Relaxed structures from a DFT study of Fe on In's site in InP (F-43m)

They can include metastable forms and reference structures, such as a clean host or a free molecule. Learned potentials proposed many of the starting structures, and made any amorphous part.

A periodic cell (1 Fe, 107 In and 108 P atoms, net moment 5 μB), relaxed in HSE06:
216
Lattice="0 0 17.7201 0 17.7203 0 -17.7203 0 0" pbc="T T T"
In -11.815 0 0
In -5.906 0 0
Fe 0.002 -0.001 0.002
In -14.799 2.922 0.001
In -8.86 2.952 0
In -11.825 5.895 0
In -5.895 5.895 -0.001
In 0 5.906 0
In -14.768 8.86 0
In -8.86 8.86 0
In -2.952 8.86 0
In -11.825 11.825 -0.001
In -5.895 11.825 0
In 0 11.815 0
In -8.86 14.768 0
In -2.922 14.799 0.001
P -16.334 1.387 1.387
P -1.387 16.334 1.387
P -10.337 1.476 1.476
P -4.426 1.474 1.474
P -13.31 4.41 1.471
P -7.381 4.428 1.476
P -1.474 4.426 1.474
P -16.244 7.383 1.476
P -10.342 7.378 1.474
P -4.428 7.381 1.476
P -13.293 10.339 1.476
P -7.378 10.342 1.474
P -1.476 10.337 1.476
P -16.246 13.295 1.474
P -10.339 13.293 1.476
P -4.41 13.31 1.471
P -13.295 16.246 1.474
P -7.383 16.244 1.476
In -14.798 0.003 2.922
In -2.922 -0.001 2.922
In 0.001 2.922 2.922
In -0.003 14.798 2.922
In -8.86 0 2.952
In -11.82 2.95 2.95
In -5.903 2.951 2.951
In -14.77 5.9 2.95
In -8.861 5.905 2.951
In -2.951 5.903 2.951
In -11.815 8.86 2.951
In -5.905 8.861 2.951
In 0 8.86 2.952
In -14.769 11.818 2.951
In -8.86 11.815 2.951
In -2.95 11.82 2.95
In -11.818 14.769 2.951
In -5.9 14.77 2.95
P -13.31 1.471 4.41
P -7.381 1.476 4.428
P -1.474 1.474 4.426
P -16.25 4.41 4.41
P -10.34 4.427 4.427
P -4.429 4.429 4.429
P -13.293 7.38 4.427
P -7.383 7.383 4.428
P -1.476 7.381 4.428
P -16.244 10.339 4.428
P -10.337 10.337 4.428
P -4.427 10.34 4.427
P -13.291 13.291 4.429
P -7.38 13.293 4.427
P -1.471 13.31 4.41
P -16.246 16.246 4.426
P -10.339 16.244 4.428
P -4.41 16.25 4.41
In -11.825 0 5.895
In -5.895 0 5.895
In 0 0 5.906
In -14.77 2.95 5.9
In -8.861 2.951 5.905
In -2.951 2.951 5.903
In -11.815 5.905 5.905
In -5.906 5.906 5.906
In 0 5.895 5.895
In -14.769 8.86 5.905
In -8.86 8.86 5.906
In -2.951 8.861 5.905
In -11.814 11.814 5.906
In -5.905 11.815 5.905
In 0 11.825 5.895
In -14.769 14.769 5.903
In -8.86 14.769 5.905
In -2.95 14.77 5.9
P -16.244 1.476 7.383
P -10.342 1.473 7.378
P -4.428 1.476 7.381
P -13.293 4.427 7.38
P -7.383 4.428 7.383
P -1.476 4.428 7.381
P -16.247 7.378 7.378
P -10.338 7.383 7.383
P -4.428 7.383 7.383
P -13.292 10.337 7.383
P -7.383 10.338 7.383
P -1.473 10.342 7.378
P -16.244 13.292 7.381
P -10.337 13.292 7.383
P -4.427 13.293 7.38
P -13.293 16.244 7.381
P -7.378 16.247 7.378
P -1.476 16.244 7.383
In -14.768 0 8.86
In -8.86 0 8.86
In -2.952 0 8.86
In -11.815 2.951 8.859
In -5.905 2.951 8.861
In 0 2.952 8.86
In -14.769 5.905 8.86
In -8.86 5.906 8.86
In -2.951 5.905 8.861
In -11.814 8.86 8.86
In -5.906 8.86 8.86
In 0 8.86 8.86
In -14.769 11.815 8.861
In -8.86 11.814 8.86
In -2.951 11.815 8.859
In -11.815 14.769 8.861
In -5.905 14.769 8.859
In 0 14.768 8.86
P -13.293 1.476 10.339
P -7.378 1.473 10.342
P -1.476 1.476 10.337
P -16.244 4.428 10.339
P -10.337 4.428 10.337
P -4.427 4.427 10.34
P -13.292 7.383 10.337
P -7.383 7.383 10.338
P -1.473 7.378 10.342
P -16.247 10.342 10.342
P -10.338 10.338 10.337
P -4.428 10.337 10.337
P -13.293 13.293 10.34
P -7.383 13.292 10.337
P -1.476 13.293 10.339
P -16.244 16.244 10.337
P -10.342 16.247 10.342
P -4.428 16.244 10.339
In -11.825 0 11.825
In -5.895 0.001 11.825
In 0 0 11.814
In -14.769 2.951 11.817
In -8.859 2.951 11.815
In -2.95 2.95 11.82
In -11.814 5.906 11.814
In -5.905 5.905 11.815
In -0.001 5.895 11.825
In -14.769 8.861 11.815
In -8.86 8.86 11.814
In -2.951 8.859 11.815
In -11.815 11.815 11.815
In -5.906 11.814 11.814
In 0 11.825 11.825
In -14.77 14.77 11.82
In -8.861 14.769 11.815
In -2.951 14.769 11.817
P -16.247 1.474 13.294
P -10.339 1.476 13.292
P -4.41 1.47 13.31
P -13.291 4.429 13.291
P -7.38 4.427 13.293
P -1.47 4.41 13.31
P -16.244 7.381 13.292
P -10.337 7.383 13.292
P -4.427 7.38 13.293
P -13.293 10.34 13.293
P -7.383 10.337 13.292
P -1.476 10.339 13.292
P -16.25 13.311 13.31
P -10.34 13.293 13.293
P -4.429 13.291 13.291
P -13.311 16.25 13.31
P -7.381 16.244 13.292
P -1.474 16.247 13.294
In -14.799 -0.001 14.798
In -8.86 0 14.768
In -2.921 0.003 14.799
In -0.003 2.921 14.799
In -11.817 2.951 14.769
In -5.9 2.95 14.77
In -14.769 5.903 14.769
In -8.859 5.905 14.769
In -2.95 5.9 14.77
In -11.815 8.861 14.769
In -5.905 8.859 14.769
In 0 8.86 14.768
In -14.77 11.82 14.77
In -8.861 11.815 14.769
In -2.951 11.817 14.769
In -11.82 14.77 14.77
In -5.903 14.769 14.769
In 0.001 14.799 14.798
P -13.294 1.474 16.246
P -7.383 1.476 16.244
P -16.247 4.426 16.246
P -10.339 4.428 16.244
P -4.41 4.41 16.25
P -13.293 7.381 16.244
P -7.378 7.378 16.247
P -1.476 7.383 16.244
P -16.244 10.337 16.244
P -10.342 10.342 16.247
P -4.428 10.339 16.244
P -13.31 13.31 16.249
P -7.381 13.293 16.244
P -1.474 13.294 16.246
P -10.337 16.244 16.244
P -4.426 16.247 16.246
P -1.384 1.384 16.337
P -16.334 16.334 16.334
In -2.921 2.921 17.717
In -14.798 14.798 17.717

The perfect supercell (108 In and 108 P atoms), relaxed in HSE06:
216
Lattice="0 0 17.7201 0 17.7203 0 -17.7203 0 0" pbc="T T T"
In -11.814 0 0
In -5.907 0 0
In 0 0 0
In -14.767 2.953 0
In -8.86 2.953 0
In -2.953 2.953 0
In -11.814 5.907 0
In -5.907 5.907 0
In 0 5.907 0
In -14.767 8.86 0
In -8.86 8.86 0
In -2.953 8.86 0
In -11.814 11.814 0
In -5.907 11.814 0
In 0 11.814 0
In -14.767 14.767 0
In -8.86 14.767 0
In -2.953 14.767 0
P -16.244 1.477 1.477
P -10.337 1.477 1.477
P -4.43 1.477 1.477
P -13.29 4.43 1.477
P -7.383 4.43 1.477
P -1.477 4.43 1.477
P -16.244 7.383 1.477
P -10.337 7.383 1.477
P -4.43 7.383 1.477
P -13.29 10.337 1.477
P -7.383 10.337 1.477
P -1.477 10.337 1.477
P -16.244 13.29 1.477
P -10.337 13.29 1.477
P -4.43 13.29 1.477
P -13.29 16.244 1.477
P -7.383 16.244 1.477
P -1.477 16.244 1.477
In -14.767 0 2.953
In -8.86 0 2.953
In -2.953 0 2.953
In -11.814 2.953 2.953
In -5.907 2.953 2.953
In 0 2.953 2.953
In -14.767 5.907 2.953
In -8.86 5.907 2.953
In -2.953 5.907 2.953
In -11.814 8.86 2.953
In -5.907 8.86 2.953
In 0 8.86 2.953
In -14.767 11.814 2.953
In -8.86 11.814 2.953
In -2.953 11.814 2.953
In -11.814 14.767 2.953
In -5.907 14.767 2.953
In 0 14.767 2.953
P -13.29 1.477 4.43
P -7.383 1.477 4.43
P -1.477 1.477 4.43
P -16.244 4.43 4.43
P -10.337 4.43 4.43
P -4.43 4.43 4.43
P -13.29 7.383 4.43
P -7.383 7.383 4.43
P -1.477 7.383 4.43
P -16.244 10.337 4.43
P -10.337 10.337 4.43
P -4.43 10.337 4.43
P -13.29 13.29 4.43
P -7.383 13.29 4.43
P -1.477 13.29 4.43
P -16.244 16.244 4.43
P -10.337 16.244 4.43
P -4.43 16.244 4.43
In -11.814 0 5.907
In -5.907 0 5.907
In 0 0 5.907
In -14.767 2.953 5.907
In -8.86 2.953 5.907
In -2.953 2.953 5.907
In -11.814 5.907 5.907
In -5.907 5.907 5.907
In 0 5.907 5.907
In -14.767 8.86 5.907
In -8.86 8.86 5.907
In -2.953 8.86 5.907
In -11.814 11.814 5.907
In -5.907 11.814 5.907
In 0 11.814 5.907
In -14.767 14.767 5.907
In -8.86 14.767 5.907
In -2.953 14.767 5.907
P -16.244 1.477 7.383
P -10.337 1.477 7.383
P -4.43 1.477 7.383
P -13.29 4.43 7.383
P -7.383 4.43 7.383
P -1.477 4.43 7.383
P -16.244 7.383 7.383
P -10.337 7.383 7.383
P -4.43 7.383 7.383
P -13.29 10.337 7.383
P -7.383 10.337 7.383
P -1.477 10.337 7.383
P -16.244 13.29 7.383
P -10.337 13.29 7.383
P -4.43 13.29 7.383
P -13.29 16.244 7.383
P -7.383 16.244 7.383
P -1.477 16.244 7.383
In -14.767 0 8.86
In -8.86 0 8.86
In -2.953 0 8.86
In -11.814 2.953 8.86
In -5.907 2.953 8.86
In 0 2.953 8.86
In -14.767 5.907 8.86
In -8.86 5.907 8.86
In -2.953 5.907 8.86
In -11.814 8.86 8.86
In -5.907 8.86 8.86
In 0 8.86 8.86
In -14.767 11.814 8.86
In -8.86 11.814 8.86
In -2.953 11.814 8.86
In -11.814 14.767 8.86
In -5.907 14.767 8.86
In 0 14.767 8.86
P -13.29 1.477 10.337
P -7.383 1.477 10.337
P -1.477 1.477 10.337
P -16.244 4.43 10.337
P -10.337 4.43 10.337
P -4.43 4.43 10.337
P -13.29 7.383 10.337
P -7.383 7.383 10.337
P -1.477 7.383 10.337
P -16.244 10.337 10.337
P -10.337 10.337 10.337
P -4.43 10.337 10.337
P -13.29 13.29 10.337
P -7.383 13.29 10.337
P -1.477 13.29 10.337
P -16.244 16.244 10.337
P -10.337 16.244 10.337
P -4.43 16.244 10.337
In -11.814 0 11.813
In -5.907 0 11.813
In 0 0 11.813
In -14.767 2.953 11.813
In -8.86 2.953 11.813
In -2.953 2.953 11.813
In -11.814 5.907 11.813
In -5.907 5.907 11.813
In 0 5.907 11.813
In -14.767 8.86 11.813
In -8.86 8.86 11.813
In -2.953 8.86 11.813
In -11.814 11.814 11.813
In -5.907 11.814 11.813
In 0 11.814 11.813
In -14.767 14.767 11.813
In -8.86 14.767 11.813
In -2.953 14.767 11.813
P -16.244 1.477 13.29
P -10.337 1.477 13.29
P -4.43 1.477 13.29
P -13.29 4.43 13.29
P -7.383 4.43 13.29
P -1.477 4.43 13.29
P -16.244 7.383 13.29
P -10.337 7.383 13.29
P -4.43 7.383 13.29
P -13.29 10.337 13.29
P -7.383 10.337 13.29
P -1.477 10.337 13.29
P -16.244 13.29 13.29
P -10.337 13.29 13.29
P -4.43 13.29 13.29
P -13.29 16.244 13.29
P -7.383 16.244 13.29
P -1.477 16.244 13.29
In -14.767 0 14.767
In -8.86 0 14.767
In -2.953 0 14.767
In -11.814 2.953 14.767
In -5.907 2.953 14.767
In 0 2.953 14.767
In -14.767 5.907 14.767
In -8.86 5.907 14.767
In -2.953 5.907 14.767
In -11.814 8.86 14.767
In -5.907 8.86 14.767
In 0 8.86 14.767
In -14.767 11.814 14.767
In -8.86 11.814 14.767
In -2.953 11.814 14.767
In -11.814 14.767 14.767
In -5.907 14.767 14.767
In 0 14.767 14.767
P -13.29 1.477 16.243
P -7.383 1.477 16.243
P -1.477 1.477 16.243
P -16.244 4.43 16.243
P -10.337 4.43 16.243
P -4.43 4.43 16.243
P -13.29 7.383 16.243
P -7.383 7.383 16.243
P -1.477 7.383 16.243
P -16.244 10.337 16.243
P -10.337 10.337 16.243
P -4.43 10.337 16.243
P -13.29 13.29 16.243
P -7.383 13.29 16.243
P -1.477 13.29 16.243
P -16.244 16.244 16.243
P -10.337 16.244 16.243
P -4.43 16.244 16.243

A periodic cell (1 Fe, 107 In and 108 P atoms, charge -1, net moment 4 μB), relaxed in HSE06:
216
Lattice="0 0 17.7201 0 17.7203 0 -17.7203 0 0" pbc="T T T"
In -11.828 0 0
In -5.892 0 0
In -14.811 2.91 0.026
In -8.86 2.95 0
In -11.824 5.896 0.003
In 0 5.893 0
In -14.771 8.86 0
In -8.86 8.86 0
In -2.95 8.86 0
In -5.896 11.824 0.002
In 0 11.828 0
In -8.86 14.771 0
In -2.91 14.811 0.026
Fe -17.718 17.718 0.002
P -16.319 1.403 1.414
P -1.402 16.319 1.414
P -10.34 1.476 1.476
P -4.417 1.474 1.475
P -13.305 4.416 1.47
P -7.381 4.427 1.476
P -1.474 4.417 1.475
P -16.245 7.38 1.476
P -10.34 7.38 1.474
P -4.427 7.381 1.476
P -13.293 10.34 1.476
P -7.38 10.34 1.474
P -1.476 10.34 1.476
P -16.247 13.305 1.475
P -10.34 13.294 1.476
P -4.416 13.305 1.47
P -13.305 16.247 1.475
P -7.38 16.245 1.476
In -14.804 0.029 2.92
In -8.86 0 2.95
In -17.693 2.917 2.92
In -5.895 2.945 2.944
In -8.86 5.904 2.95
In -2.945 5.895 2.944
In -11.816 8.861 2.95
In -5.904 8.86 2.95
In 0 8.86 2.95
In -14.776 11.826 2.944
In -8.861 11.817 2.95
In -11.826 14.776 2.944
In -0.029 14.804 2.92
In -2.917 17.693 2.92
In -11.823 2.951 2.952
In -14.77 5.898 2.952
In -2.951 11.823 2.952
In -5.898 14.77 2.952
P -13.299 1.472 4.423
P -7.381 1.477 4.427
P -1.476 1.476 4.421
P -16.249 4.422 4.423
P -10.338 4.429 4.427
P -4.429 4.429 4.428
P -13.292 7.382 4.427
P -7.383 7.383 4.428
P -1.477 7.381 4.427
P -16.244 10.34 4.427
P -10.337 10.338 4.428
P -4.429 10.338 4.427
P -13.292 13.292 4.428
P -7.382 13.292 4.427
P -1.472 13.299 4.423
P -16.245 16.245 4.421
P -10.34 16.244 4.427
P -4.421 16.249 4.423
In -11.821 0.002 5.9
In -5.9 -0.001 5.9
In 0 0 5.894
In -2.946 2.946 5.898
In -14.768 2.953 5.9
In -8.86 2.952 5.903
In -11.815 5.906 5.904
In -5.904 5.904 5.903
In 0.001 5.9 5.9
In -14.769 8.861 5.903
In -8.86 8.86 5.905
In -2.951 8.86 5.903
In -11.817 11.817 5.903
In -5.906 11.815 5.904
In -0.002 11.821 5.9
In -14.775 14.775 5.897
In -8.861 14.769 5.903
In -2.953 14.768 5.9
P -16.245 1.476 7.381
P -10.338 1.476 7.381
P -4.429 1.477 7.382
P -13.291 4.43 7.383
P -7.383 4.429 7.382
P -1.477 4.429 7.382
P -16.245 7.382 7.381
P -10.337 7.383 7.383
P -4.429 7.383 7.382
P -13.291 10.337 7.382
P -7.383 10.337 7.383
P -1.475 10.338 7.381
P -16.243 13.292 7.382
P -10.337 13.291 7.382
P -4.43 13.291 7.383
P -13.292 16.244 7.382
P -7.382 16.245 7.381
P -1.476 16.245 7.381
In -14.77 0 8.86
In -8.86 0 8.86
In -2.951 0 8.86
In -11.815 2.952 8.86
In -5.905 2.952 8.86
In 0 2.951 8.86
In -14.769 5.906 8.86
In -8.86 5.906 8.86
In -2.952 5.905 8.86
In -11.815 8.86 8.86
In -5.906 8.86 8.86
In 0 8.86 8.86
In -14.769 11.815 8.86
In -8.86 11.815 8.86
In -2.952 11.815 8.86
In -11.815 14.769 8.86
In -5.906 14.769 8.86
In 0 14.77 8.86
P -13.292 1.478 10.338
P -7.382 1.475 10.339
P -1.476 1.476 10.339
P -16.243 4.429 10.338
P -10.337 4.429 10.338
P -4.429 4.429 10.338
P -13.291 7.384 10.338
P -7.383 7.383 10.338
P -1.475 7.382 10.339
P -16.245 10.338 10.339
P -10.337 10.337 10.337
P -4.429 10.337 10.338
P -13.291 13.291 10.337
P -7.384 13.291 10.338
P -1.477 13.292 10.338
P -16.244 16.245 10.339
P -10.338 16.245 10.339
P -4.429 16.243 10.338
In -11.82 -0.001 11.82
In -5.9 0.002 11.821
In 0 0 11.826
In -14.774 2.946 11.822
In -8.86 2.951 11.817
In -2.952 2.952 11.82
In -11.816 5.904 11.817
In -5.905 5.905 11.816
In -0.002 5.9 11.821
In -14.769 8.86 11.817
In -8.86 8.86 11.815
In -2.951 8.86 11.817
In -11.815 11.815 11.815
In -5.904 11.816 11.817
In 0.001 11.821 11.82
In -14.768 14.768 11.819
In -8.86 14.769 11.817
In -2.946 14.774 11.822
P -16.244 1.476 13.299
P -10.339 1.477 13.293
P -4.42 1.471 13.298
P -13.292 4.429 13.292
P -7.382 4.428 13.293
P -1.47 4.421 13.298
P -16.243 7.381 13.293
P -10.337 7.383 13.292
P -4.428 7.382 13.293
P -13.292 10.339 13.293
P -7.383 10.337 13.292
P -1.477 10.339 13.293
P -16.249 13.299 13.297
P -10.338 13.292 13.293
P -4.429 13.292 13.292
P -13.299 16.249 13.297
P -7.381 16.244 13.293
P -1.476 16.244 13.299
In -8.86 0 14.77
In -2.915 0.028 14.801
In -11.825 2.945 14.776
In -0.028 2.915 14.801
In -5.897 2.951 14.769
In -14.775 5.895 14.776
In -8.86 5.904 14.77
In -2.951 5.897 14.769
In -11.816 8.86 14.77
In -5.904 8.86 14.77
In 0 8.86 14.77
In -14.77 11.823 14.768
In -8.86 11.816 14.77
In -2.945 11.825 14.776
In -17.693 14.804 14.8
In -11.823 14.77 14.768
In -5.895 14.775 14.776
In -14.804 17.693 14.8
P -13.304 1.474 16.245
P -7.38 1.475 16.245
P -16.247 4.417 16.245
P -10.339 4.427 16.244
P -13.293 7.381 16.244
P -7.38 7.38 16.246
P -1.475 7.38 16.245
P -16.245 10.34 16.244
P -10.34 10.34 16.246
P -4.427 10.339 16.244
P -13.305 13.305 16.25
P -7.381 13.293 16.244
P -1.474 13.304 16.245
P -10.34 16.245 16.244
P -4.417 16.247 16.245
P -1.399 1.399 16.308
P -4.415 4.415 16.251
P -16.319 16.319 16.304
In -2.908 2.909 17.694
In -5.896 5.896 17.717
In -11.824 11.824 17.717
In -14.811 14.811 17.693

The perfect supercell (108 In and 108 P atoms), relaxed in DD-r2SCAN:
216
Lattice="0 0 17.7201 0 17.7203 0 -17.7203 0 0" pbc="T T T"
In -11.814 0 0
In -5.907 0 0
In 0 0 0
In -14.767 2.953 0
In -8.86 2.953 0
In -2.953 2.953 0
In -11.814 5.907 0
In -5.907 5.907 0
In 0 5.907 0
In -14.767 8.86 0
In -8.86 8.86 0
In -2.953 8.86 0
In -11.814 11.814 0
In -5.907 11.814 0
In 0 11.814 0
In -14.767 14.767 0
In -8.86 14.767 0
In -2.953 14.767 0
P -16.244 1.477 1.477
P -10.337 1.477 1.477
P -4.43 1.477 1.477
P -13.29 4.43 1.477
P -7.383 4.43 1.477
P -1.477 4.43 1.477
P -16.244 7.383 1.477
P -10.337 7.383 1.477
P -4.43 7.383 1.477
P -13.29 10.337 1.477
P -7.383 10.337 1.477
P -1.477 10.337 1.477
P -16.244 13.29 1.477
P -10.337 13.29 1.477
P -4.43 13.29 1.477
P -13.29 16.244 1.477
P -7.383 16.244 1.477
P -1.477 16.244 1.477
In -14.767 0 2.953
In -8.86 0 2.953
In -2.953 0 2.953
In -11.814 2.953 2.953
In -5.907 2.953 2.953
In 0 2.953 2.953
In -14.767 5.907 2.953
In -8.86 5.907 2.953
In -2.953 5.907 2.953
In -11.814 8.86 2.953
In -5.907 8.86 2.953
In 0 8.86 2.953
In -14.767 11.814 2.953
In -8.86 11.814 2.953
In -2.953 11.814 2.953
In -11.814 14.767 2.953
In -5.907 14.767 2.953
In 0 14.767 2.953
P -13.29 1.477 4.43
P -7.383 1.477 4.43
P -1.477 1.477 4.43
P -16.244 4.43 4.43
P -10.337 4.43 4.43
P -4.43 4.43 4.43
P -13.29 7.383 4.43
P -7.383 7.383 4.43
P -1.477 7.383 4.43
P -16.244 10.337 4.43
P -10.337 10.337 4.43
P -4.43 10.337 4.43
P -13.29 13.29 4.43
P -7.383 13.29 4.43
P -1.477 13.29 4.43
P -16.244 16.244 4.43
P -10.337 16.244 4.43
P -4.43 16.244 4.43
In -11.814 0 5.907
In -5.907 0 5.907
In 0 0 5.907
In -14.767 2.953 5.907
In -8.86 2.953 5.907
In -2.953 2.953 5.907
In -11.814 5.907 5.907
In -5.907 5.907 5.907
In 0 5.907 5.907
In -14.767 8.86 5.907
In -8.86 8.86 5.907
In -2.953 8.86 5.907
In -11.814 11.814 5.907
In -5.907 11.814 5.907
In 0 11.814 5.907
In -14.767 14.767 5.907
In -8.86 14.767 5.907
In -2.953 14.767 5.907
P -16.244 1.477 7.383
P -10.337 1.477 7.383
P -4.43 1.477 7.383
P -13.29 4.43 7.383
P -7.383 4.43 7.383
P -1.477 4.43 7.383
P -16.244 7.383 7.383
P -10.337 7.383 7.383
P -4.43 7.383 7.383
P -13.29 10.337 7.383
P -7.383 10.337 7.383
P -1.477 10.337 7.383
P -16.244 13.29 7.383
P -10.337 13.29 7.383
P -4.43 13.29 7.383
P -13.29 16.244 7.383
P -7.383 16.244 7.383
P -1.477 16.244 7.383
In -14.767 0 8.86
In -8.86 0 8.86
In -2.953 0 8.86
In -11.814 2.953 8.86
In -5.907 2.953 8.86
In 0 2.953 8.86
In -14.767 5.907 8.86
In -8.86 5.907 8.86
In -2.953 5.907 8.86
In -11.814 8.86 8.86
In -5.907 8.86 8.86
In 0 8.86 8.86
In -14.767 11.814 8.86
In -8.86 11.814 8.86
In -2.953 11.814 8.86
In -11.814 14.767 8.86
In -5.907 14.767 8.86
In 0 14.767 8.86
P -13.29 1.477 10.337
P -7.383 1.477 10.337
P -1.477 1.477 10.337
P -16.244 4.43 10.337
P -10.337 4.43 10.337
P -4.43 4.43 10.337
P -13.29 7.383 10.337
P -7.383 7.383 10.337
P -1.477 7.383 10.337
P -16.244 10.337 10.337
P -10.337 10.337 10.337
P -4.43 10.337 10.337
P -13.29 13.29 10.337
P -7.383 13.29 10.337
P -1.477 13.29 10.337
P -16.244 16.244 10.337
P -10.337 16.244 10.337
P -4.43 16.244 10.337
In -11.814 0 11.813
In -5.907 0 11.813
In 0 0 11.813
In -14.767 2.953 11.813
In -8.86 2.953 11.813
In -2.953 2.953 11.813
In -11.814 5.907 11.813
In -5.907 5.907 11.813
In 0 5.907 11.813
In -14.767 8.86 11.813
In -8.86 8.86 11.813
In -2.953 8.86 11.813
In -11.814 11.814 11.813
In -5.907 11.814 11.813
In 0 11.814 11.813
In -14.767 14.767 11.813
In -8.86 14.767 11.813
In -2.953 14.767 11.813
P -16.244 1.477 13.29
P -10.337 1.477 13.29
P -4.43 1.477 13.29
P -13.29 4.43 13.29
P -7.383 4.43 13.29
P -1.477 4.43 13.29
P -16.244 7.383 13.29
P -10.337 7.383 13.29
P -4.43 7.383 13.29
P -13.29 10.337 13.29
P -7.383 10.337 13.29
P -1.477 10.337 13.29
P -16.244 13.29 13.29
P -10.337 13.29 13.29
P -4.43 13.29 13.29
P -13.29 16.244 13.29
P -7.383 16.244 13.29
P -1.477 16.244 13.29
In -14.767 0 14.767
In -8.86 0 14.767
In -2.953 0 14.767
In -11.814 2.953 14.767
In -5.907 2.953 14.767
In 0 2.953 14.767
In -14.767 5.907 14.767
In -8.86 5.907 14.767
In -2.953 5.907 14.767
In -11.814 8.86 14.767
In -5.907 8.86 14.767
In 0 8.86 14.767
In -14.767 11.814 14.767
In -8.86 11.814 14.767
In -2.953 11.814 14.767
In -11.814 14.767 14.767
In -5.907 14.767 14.767
In 0 14.767 14.767
P -13.29 1.477 16.243
P -7.383 1.477 16.243
P -1.477 1.477 16.243
P -16.244 4.43 16.243
P -10.337 4.43 16.243
P -4.43 4.43 16.243
P -13.29 7.383 16.243
P -7.383 7.383 16.243
P -1.477 7.383 16.243
P -16.244 10.337 16.243
P -10.337 10.337 16.243
P -4.43 10.337 16.243
P -13.29 13.29 16.243
P -7.383 13.29 16.243
P -1.477 13.29 16.243
P -16.244 16.244 16.243
P -10.337 16.244 16.243
P -4.43 16.244 16.243
